Relaxed structures: Fm-3m Cu(110) on P21/c LaTaO4(001)

9 cells of Cu(110) on 2 of LaTaO4(001), with [1-1-4] along [100]; the film is strained by +3.9% and +0.6% in the plane and −1.0% along its normal. The learned potential PET-MAD placed the film on the substrate, for up to three pairs of terminations. DFT then relaxed up to 6 Å on each side of the interface, with the rest of the substrate held and the rest of the film rigid, and the same atoms of each slab alone.

The strained slab of Fm-3m Cu(110) alone (Cu90), relaxed in r2SCAN+rVV10:
90
Lattice="0 7.6174 0 -11.1223 0 0 0 0 24" pbc="T T F"
Cu -10.543 0.158 6.519
Cu -8.071 1.004 6.519
Cu -5.599 1.85 6.519
Cu -3.128 2.697 6.519
Cu -0.656 3.543 6.519
Cu -9.307 4.389 6.519
Cu -6.835 5.236 6.519
Cu -4.364 6.082 6.519
Cu -1.892 6.929 6.519
Cu -3.745 0.581 7.619
Cu -1.273 1.427 7.619
Cu -9.924 2.274 7.619
Cu -7.453 3.12 7.619
Cu -4.981 3.966 7.619
Cu -2.509 4.813 7.619
Cu -0.038 5.659 7.619
Cu -8.688 6.505 7.619
Cu -6.217 7.352 7.619
Cu -10.542 0.158 8.91
Cu -8.07 1.004 8.91
Cu -5.598 1.851 8.91
Cu -3.127 2.697 8.91
Cu -0.655 3.543 8.91
Cu -9.306 4.39 8.91
Cu -6.834 5.236 8.91
Cu -4.363 6.082 8.91
Cu -1.891 6.929 8.91
Cu -3.745 0.581 10.134
Cu -1.274 1.427 10.134
Cu -9.924 2.273 10.134
Cu -7.453 3.12 10.134
Cu -4.981 3.966 10.134
Cu -2.51 4.813 10.134
Cu -0.038 5.659 10.134
Cu -8.688 6.505 10.134
Cu -6.217 7.352 10.134
Cu -10.543 0.157 11.376
Cu -8.072 1.004 11.376
Cu -5.6 1.85 11.376
Cu -3.128 2.696 11.376
Cu -0.657 3.543 11.376
Cu -9.307 4.389 11.376
Cu -6.836 5.236 11.376
Cu -4.364 6.082 11.376
Cu -1.893 6.928 11.376
Cu -3.747 0.58 12.617
Cu -1.275 1.427 12.617
Cu -9.926 2.273 12.617
Cu -7.454 3.119 12.617
Cu -4.983 3.966 12.617
Cu -2.511 4.812 12.617
Cu -0.04 5.658 12.617
Cu -8.69 6.505 12.617
Cu -6.219 7.351 12.617
Cu -10.544 0.156 13.842
Cu -8.072 1.003 13.842
Cu -5.601 1.849 13.842
Cu -3.129 2.696 13.842
Cu -0.658 3.542 13.842
Cu -9.308 4.388 13.842
Cu -6.837 5.235 13.842
Cu -4.365 6.081 13.842
Cu -1.893 6.927 13.842
Cu -3.75 0.579 15.06
Cu -1.279 1.426 15.06
Cu -9.929 2.272 15.06
Cu -7.458 3.119 15.06
Cu -4.986 3.965 15.06
Cu -2.514 4.811 15.06
Cu -0.043 5.658 15.06
Cu -8.694 6.504 15.06
Cu -6.222 7.35 15.06
Cu -10.545 0.154 16.354
Cu -8.074 1 16.354
Cu -5.602 1.847 16.354
Cu -3.13 2.693 16.354
Cu -0.659 3.539 16.354
Cu -9.309 4.386 16.354
Cu -6.838 5.232 16.354
Cu -4.366 6.078 16.354
Cu -1.895 6.925 16.354
Cu -3.747 0.576 17.457
Cu -1.275 1.422 17.457
Cu -9.926 2.268 17.457
Cu -7.454 3.115 17.457
Cu -4.983 3.961 17.457
Cu -2.511 4.808 17.457
Cu -0.04 5.654 17.457
Cu -8.69 6.5 17.457
Cu -6.218 7.347 17.457
